Relaxed surfaces of AgNiO3 (Cmmm)

Miller indices refer to the conventional cell with roughly a = 7.0 Å, b = 10.5 Å, c = 2.9 Å. A slab's termination, or an adsorbate's site, needn't be the most stable one. Unless it was free, the lattice is the bulk crystal's, which may come from another functional.

A (130) slab (16 Ag, 16 Ni and 48 O atoms, net moment 15.6 μB), relaxed in r2SCAN:
80
Lattice="5.7872 0 0 0 11.7672 0 0 0 26.7302" pbc="T T F"
Ag 1.483 5.836 6.981
O 1.484 3.678 7.368
O 4.378 3.21 7.45
Ni 4.38 1.396 7.72
O 0.081 0.768 8.263
O 2.891 0.768 8.263
O 0.047 7.753 8.335
O 2.921 7.753 8.335
Ag 0.037 3.789 8.763
Ag 2.931 3.789 8.763
O 0.045 6.464 8.975
O 2.922 6.464 8.975
Ni 1.484 8.913 8.989
Ni 4.377 8.899 8.979
O 0.031 10.029 9.241
O 2.936 10.029 9.241
O 4.378 4.284 10.138
O 1.484 4.372 10.087
Ag 0.048 0.08 10.171
Ag 2.919 0.08 10.171
Ni 1.484 6.226 10.365
Ni 4.377 6.191 10.357
O 4.377 8.013 10.634
O 1.484 8.037 10.653
O 0.044 2.014 10.759
O 2.923 2.014 10.759
O 0.038 6.125 11.539
O 2.93 6.125 11.539
Ni 1.484 2.734 11.711
Ni 4.377 2.747 11.699
Ag 0.033 8.657 12.086
Ag 2.934 8.657 12.086
O 0.04 11.127 12.127
O 2.926 11.126 12.127
O 0.038 3.503 12.632
O 2.929 3.503 12.632
O 1.484 1.345 13.265
O 4.377 1.348 13.258
Ag 0.037 5.362 13.365
Ag 2.93 5.362 13.365
Ni 1.483 11.242 13.366
Ni 4.377 11.249 13.364
O 1.484 9.377 13.473
O 4.377 9.38 13.465
O 0.036 7.221 14.099
O 2.932 7.221 14.099
Ag 0.04 2.067 14.644
Ag 2.927 2.067 14.644
O 0.033 11.365 14.604
O 2.934 11.365 14.603
Ni 1.484 7.978 15.031
Ni 4.377 7.99 15.019
O 0.036 4.599 15.191
O 2.931 4.599 15.192
O 0.03 8.711 15.971
O 2.938 8.711 15.971
O 1.484 2.712 16.097
O 4.377 2.688 16.077
Ni 1.484 4.533 16.373
Ni 4.377 4.498 16.365
O 1.484 6.44 16.592
O 4.377 6.352 16.643
Ag 0.026 10.645 16.559
Ag 2.942 10.644 16.559
O 0.043 0.695 17.49
O 2.925 0.695 17.489
Ni 4.377 1.811 17.741
Ni 1.484 1.825 17.752
O 0.029 4.261 17.755
O 2.939 4.261 17.755
Ag 0.037 6.935 17.968
Ag 2.931 6.935 17.967
O 0.027 2.971 18.395
O 2.94 2.971 18.395
O 2.975 9.956 18.467
O 5.785 9.956 18.468
Ni 1.486 9.328 19.011
O 1.484 7.514 19.28
O 4.377 7.047 19.362
Ag 4.377 4.888 19.749

A (010) slab (6 Ag, 6 Ni and 18 O atoms, net moment 1.8 μB), relaxed in r2SCAN with the first 13 atoms held:
30
Lattice="2.8936 0 0 0 7.0884 0 0 0 29.9471" pbc="T T F"
O 1.447 3.544 12.241
O 0 1.471 12.665
O 0 5.618 12.665
Ag 0 0 14.023
Ag 0 3.544 14.023
O 0 1.471 15.381
O 0 5.618 15.381
O 1.447 3.544 15.805
Ni 1.447 1.772 16.544
Ni 1.447 5.316 16.544
O 1.447 0 17.282
O 0 2.073 17.706
O 0 5.015 17.706
O 1.447 0 7.875
Ag 0 3.544 8.727
Ag 0 0 9.215
O 0 2.133 10.368
O 0 4.956 10.368
O 1.447 0 10.742
Ni 1.447 1.809 11.496
Ni 1.447 5.279 11.496
Ag 0 0 18.864
Ag 0 3.544 19.187
O 1.447 0 20.347
O 0 2.292 20.812
O 0 4.796 20.812
Ni 1.447 1.443 21.567
Ni 1.447 5.645 21.567
O 0 0.71 22.644
O 0 6.379 22.644

A (110) slab (4 Ag, 4 Ni and 12 O atoms, net moment 0.1 μB), relaxed in r2SCAN with the first 8 atoms held:
20
Lattice="2.8936 0 0 0 6.1624 0 0 0 24.5451" pbc="T T F"
O 0 6.034 10.702
Ni 1.447 0.996 11.124
Ag 0 4.077 11.124
O 0 2.12 11.546
O 1.447 0.581 12.999
O 0 4.342 13.109
Ag 0 2.038 14.024
Ni 1.447 5.12 14.024
O 0 2.749 7.092
O 1.447 5.008 7.43
Ag 0 0.113 8.119
Ni 1.447 3.205 8.143
O 1.447 1.428 8.896
O 0 3.775 9.176
O 0 5.873 14.937
O 1.447 3.486 15.016
O 0 2.005 16.703
Ni 1.447 3.174 16.902
Ag 0 0.012 17.11
O 0 4.191 17.494

A (120) slab (12 Ag, 12 Ni and 36 O atoms, net moment 1.7 μB), relaxed in r2SCAN with the first 30 atoms held:
60
Lattice="2.8936 0 0 0 17.3965 0 0 0 29.9763" pbc="T T F"
O 0 15.411 12.506
O 0 11.175 12.665
Ag 0 0 12.76
Ag 0 8.698 12.76
O 0 6.222 12.855
O 0 1.986 13.015
O 1.447 13.476 13.362
Ni 1.447 2.905 13.787
Ni 1.447 11.603 13.787
O 1.447 9.731 14.212
O 0 3.824 14.56
O 0 16.985 14.72
Ag 0 5.81 14.814
Ag 0 14.508 14.814
O 0 12.031 14.909
O 0 7.796 15.069
O 1.447 1.889 15.416
Ni 1.447 0.017 15.841
Ni 1.447 8.715 15.841
O 1.447 15.541 16.266
O 0 9.634 16.614
O 0 5.398 16.774
Ag 0 2.922 16.868
Ag 0 11.62 16.868
O 0 0.445 16.963
O 0 13.606 17.123
O 1.447 7.699 17.47
Ni 1.447 5.827 17.895
Ni 1.447 14.525 17.895
O 1.447 3.954 18.32
O 1.447 14.169 7.75
O 0 0.265 8.561
Ag 0 15.064 8.717
O 1.447 2.282 9.57
Ni 1.447 0.385 9.71
O 1.447 15.9 9.918
O 0 5.799 10.546
Ag 0 11.609 10.55
Ag 0 3.167 10.695
O 0 13.73 10.838
O 0 0.561 10.866
O 1.447 7.824 11.518
Ni 1.447 5.961 11.687
Ni 1.447 14.537 11.697
O 1.447 4.046 11.918
Ag 0 8.528 18.804
O 0 15.266 18.818
O 0 11.537 18.919
O 0 6.153 19.041
Ag 0 17.316 19.096
O 0 1.96 19.465
Ni 1.447 3.046 19.974
Ni 1.447 11.185 20.049
O 1.447 9.264 20.103
O 0 3.849 20.834
Ag 0 5.858 21.258
O 0 11.232 21.361
Ni 1.447 8.878 21.977
O 0 7.717 22.148
O 0 10.143 22.254
